Relaxed crystal structures

TiNb2Se6 (P-3m1), relaxed in r2SCAN+rVV10:
{"group": "P-3m1", "cell": {"a": 3.494, "c": 18.889}, "sites": [["Ti", "1a", 0, 0, 0], ["Nb", "2c", 0, 0, 0.331], ["Se", "2d", "1/3", "2/3", 0.0815], ["Se", "2d", "1/3", "2/3", 0.757], ["Se", "2d", "1/3", "2/3", 0.5812]]}

TiNb2S6 (P-3m1), relaxed in r2SCAN+rVV10:
{"group": "P-3m1", "cell": {"a": 3.358, "c": 17.871}, "sites": [["Ti", "1a", 0, 0, 0], ["Nb", "2c", 0, 0, 0.3306], ["S", "2d", "1/3", "2/3", 0.0798], ["S", "2d", "1/3", "2/3", 0.7563], ["S", "2d", "1/3", "2/3", 0.5825]]}

InSn2S6 (P-3m1), relaxed in r2SCAN+rVV10:
{"group": "P-3m1", "cell": {"a": 3.677, "c": 17.531}, "sites": [["In", "1a", 0, 0, 0], ["Sn", "2c", 0, 0, 0.3312], ["S", "2d", "1/3", "2/3", 0.0853], ["S", "2d", "1/3", "2/3", 0.7519], ["S", "2d", "1/3", "2/3", 0.4146]]}

Zn2In2S5 (P-3m1), relaxed in r2SCAN+rVV10:
{"group": "P-3m1", "cell": {"a": 3.834, "c": 15.768}, "sites": [["S", "1a", 0, 0, 0], ["In", "2d", "1/3", "2/3", 0.1113], ["S", "2d", "1/3", "2/3", 0.8111], ["Zn", "2d", "1/3", "2/3", 0.6388], ["S", "2c", 0, 0, 0.3827]]}

SnNb2S6 (P-3m1), relaxed in r2SCAN+rVV10:
{"group": "P-3m1", "cell": {"a": 3.442, "c": 18.185}, "sites": [["Sn", "1a", 0, 0, 0], ["Nb", "2c", 0, 0, 0.3355], ["S", "2d", "1/3", "2/3", 0.0847], ["S", "2d", "1/3", "2/3", 0.7487], ["S", "2d", "1/3", "2/3", 0.5805]]}

Nb2SiS6 (P-3m1), relaxed in r2SCAN+rVV10:
{"group": "P-3m1", "cell": {"a": 3.322, "c": 18.007}, "sites": [["Si", "1a", 0, 0, 0], ["Nb", "2c", 0, 0, 0.3311], ["S", "2d", "1/3", "2/3", 0.0724], ["S", "2d", "1/3", "2/3", 0.7559], ["S", "2d", "1/3", "2/3", 0.5821]]}

TiNb2S6 (P-3m1), relaxed in vdW-DF-cx:
{"group": "P-3m1", "cell": {"a": 3.322, "c": 17.289}, "sites": [["Ti", "1a", 0, 0, 0], ["Nb", "2c", 0, 0, 0.3311], ["S", "2d", "1/3", "2/3", 0.0836], ["S", "2d", "1/3", "2/3", 0.7593], ["S", "2d", "1/3", "2/3", 0.5787]]}

CoNb2S6 (P-3m1), relaxed in r2SCAN+rVV10:
{"group": "P-3m1", "cell": {"a": 3.338, "c": 16.73}, "sites": [["Co", "1a", 0, 0, 0], ["Nb", "2c", 0, 0, 0.3202], ["S", "2d", "1/3", "2/3", 0.0672], ["S", "2d", "1/3", "2/3", 0.7729], ["S", "2d", "1/3", "2/3", 0.5866]]}

ScHf2S6 (P-3m1), relaxed in r2SCAN+rVV10:
{"group": "P-3m1", "cell": {"a": 3.646, "c": 17.247}, "sites": [["Sc", "1a", 0, 0, 0], ["Hf", "2c", 0, 0, 0.3305], ["S", "2d", "1/3", "2/3", 0.0819], ["S", "2d", "1/3", "2/3", 0.7522], ["S", "2d", "1/3", "2/3", 0.4136]]}

TiNb2S6 (P3m1), relaxed in r2SCAN+rVV10:
{"group": "P3m1", "cell": {"a": 3.358, "c": 18.013}, "sites": [["Ti", "1a", 0, 0, 0], ["Nb", "1a", 0, 0, 0.3281], ["Nb", "1c", "2/3", "1/3", 0.6679], ["S", "1b", "1/3", "2/3", 0.0792], ["S", "1c", "2/3", "1/3", 0.2419], ["S", "1c", "2/3", "1/3", 0.4144], ["S", "1b", "1/3", "2/3", 0.5816], ["S", "1b", "1/3", "2/3", 0.7541], ["S", "1c", "2/3", "1/3", 0.9207]]}
